Relaxed structures: P63/mmc Sr(10-10) on F-43m CdS(111)A

2 cells of Sr(10-10) on 4 of CdS(111)A, with [1-213] along [10-1]; the film is strained by +1.1% and −3.0% in the plane and +0.8% along its normal. The learned potential PET-MAD placed the film on the substrate, for up to three pairs of terminations. DFT then relaxed up to 6 Å on each side of the interface, with the rest of the substrate held and the rest of the film rigid, and the same atoms of each slab alone.

The interface (Cd28S28Sr16), relaxed in r2SCAN+rVV10:
72
Lattice="8.2902 0 0 -4.1451 7.1795 0 0 0 50.4" pbc="T T F"
S 4.142 2.344 7.234
S -2.031 6.013 7.237
S 2.023 6.007 7.235
Cd 4.143 0.003 8.188
Cd 2.458 3.814 8.23
Cd 5.827 3.816 8.224
Cd 4.139 6.735 8.226
S -0.002 0.014 10.717
S -2.066 3.585 10.717
S 2.059 3.585 10.72
S 4.142 0 10.753
Cd 2.086 1.189 11.559
Cd 6.199 1.188 11.558
Cd -0.005 4.804 11.559
Cd 4.142 4.788 11.577
S 2.072 1.197 14.1
S 6.218 1.197 14.1
S 0 4.786 14.1
S 4.145 4.786 14.1
Cd 0 2.393 14.947
Cd 4.145 2.393 14.947
Cd -2.073 5.983 14.947
Cd 2.072 5.983 14.947
S 0 2.393 17.485
S 4.145 2.393 17.485
S -2.073 5.983 17.485
S 2.072 5.983 17.485
Cd 0 0 18.331
Cd 4.145 0 18.331
Cd -2.073 3.59 18.331
Cd 2.072 3.59 18.331
S 0 0 20.869
S 4.145 0 20.869
S -2.073 3.59 20.869
S 2.072 3.59 20.869
Cd 2.072 1.197 21.715
Cd 6.218 1.197 21.715
Cd 0 4.786 21.715
Cd 4.145 4.786 21.715
S 2.072 1.197 24.254
S 6.218 1.197 24.254
S 0 4.786 24.254
S 4.145 4.786 24.254
Cd -2.084 5.991 24.983
Cd -0.017 2.39 25.116
Cd 2.059 5.995 25.093
Cd 4.154 2.385 25.192
S -1.359 5.606 27.372
S 2.292 6.139 27.609
S -0.016 2.103 27.658
S 3.968 2.466 27.753
Cd 1.74 3.789 28.15
Cd -1.992 3.61 28.75
Sr -3.425 6.696 28.795
Cd 0.131 6.928 28.956
Cd 6.587 1.129 29.932
Sr 3.756 2.523 30.649
S 1.512 4.101 30.851
Sr -0.85 3.32 32.138
Sr 1.434 6.49 32.328
Sr 2.013 0.903 34.601
Sr 4.145 4.485 34.809
Sr 6.168 1.03 36.108
Sr -0.049 4.62 36.108
Sr 3.061 2.829 38.483
Sr -3.156 6.419 38.483
Sr -1.08 2.827 39.865
Sr 0.993 6.417 39.865
Sr 2.03 1.029 42.225
Sr 4.102 4.619 42.225
Sr 6.176 1.028 43.514
Sr -0.042 4.618 43.514

The strained slab of P63/mmc Sr(10-10) alone (Sr16), relaxed in r2SCAN+rVV10:
16
Lattice="8.2902 0 0 -4.1451 7.1795 0 0 0 25.6" pbc="T T F"
Sr 3.285 2.829 6.609
Sr -2.932 6.418 6.606
Sr -0.859 2.831 7.914
Sr 1.214 6.422 7.91
Sr 2.246 1.032 10.225
Sr 4.317 4.623 10.225
Sr 6.39 1.035 11.606
Sr 0.172 4.625 11.606
Sr 3.283 2.835 13.981
Sr -2.935 6.425 13.981
Sr -0.858 2.832 15.363
Sr 1.214 6.422 15.363
Sr 2.251 1.034 17.723
Sr 4.324 4.624 17.723
Sr 6.397 1.034 19.013
Sr 0.18 4.623 19.013

The interface (Cd28S28Sr16), relaxed in r2SCAN+rVV10:
72
Lattice="8.2902 0 0 -4.1451 7.1795 0 0 0 50.4" pbc="T T F"
Cd 2.061 1.176 7.042
S 2.071 5.981 7.858
S 0.082 2.338 8.028
S 4.052 2.338 8.008
S -2.072 6.07 8.036
Cd 6.21 3.574 8.659
Cd 2.069 3.78 8.964
Cd 0.167 7.077 8.97
Cd 3.975 7.074 8.975
S 6.218 3.588 11.271
S 2.072 3.595 11.472
S 0.005 7.177 11.477
S 4.141 7.179 11.48
Cd 2.072 1.197 12.255
Cd 6.218 1.197 12.255
Cd 0 4.786 12.255
Cd 4.145 4.786 12.255
S 2.072 1.197 14.794
S 6.218 1.197 14.794
S 0 4.786 14.794
S 4.145 4.786 14.794
Cd 0 2.393 15.64
Cd 4.145 2.393 15.64
Cd -2.073 5.983 15.64
Cd 2.072 5.983 15.64
S 0 2.393 18.178
S 4.145 2.393 18.178
S -2.073 5.983 18.178
S 2.072 5.983 18.178
Cd 0 0 19.024
Cd 4.145 0 19.024
Cd -2.073 3.59 19.024
Cd 2.072 3.59 19.024
S 0 0 21.562
S 4.145 0 21.562
S -2.073 3.59 21.562
S 2.072 3.59 21.562
Cd 2.072 1.197 22.409
Cd 6.218 1.197 22.409
Cd 0 4.786 22.409
Cd 4.145 4.786 22.409
S 6.008 1.304 24.88
S 2.07 1.057 24.956
S -0.01 4.787 25.008
S 4.253 4.837 24.959
Cd -0.062 2.265 25.481
Cd 2.15 6.089 25.506
Cd 3.963 2.484 25.889
Cd -2.042 5.949 26.217
Cd 1.208 4.062 27.922
S -0.201 2.114 28.027
S 2.199 6.251 28.055
S 3.645 2.636 28.386
S -1.889 5.832 28.793
Cd 4.716 0.228 29.679
Cd 6.299 2.931 29.677
Sr 1.644 1.272 30.065
Sr 3.832 5.021 30.087
Sr -0.624 5.122 31.777
Sr 5.728 1.44 32.544
Sr 2.324 3.205 34.442
Sr -3.664 6.656 34.547
Sr -1.686 3.174 36.068
Sr 0.386 6.764 36.068
Sr 1.424 1.384 38.443
Sr 3.497 4.974 38.443
Sr 5.573 1.381 39.825
Sr -0.644 4.971 39.825
Sr 2.465 3.173 42.185
Sr -3.752 6.763 42.185
Sr -1.679 3.172 43.475
Sr 0.394 6.762 43.475
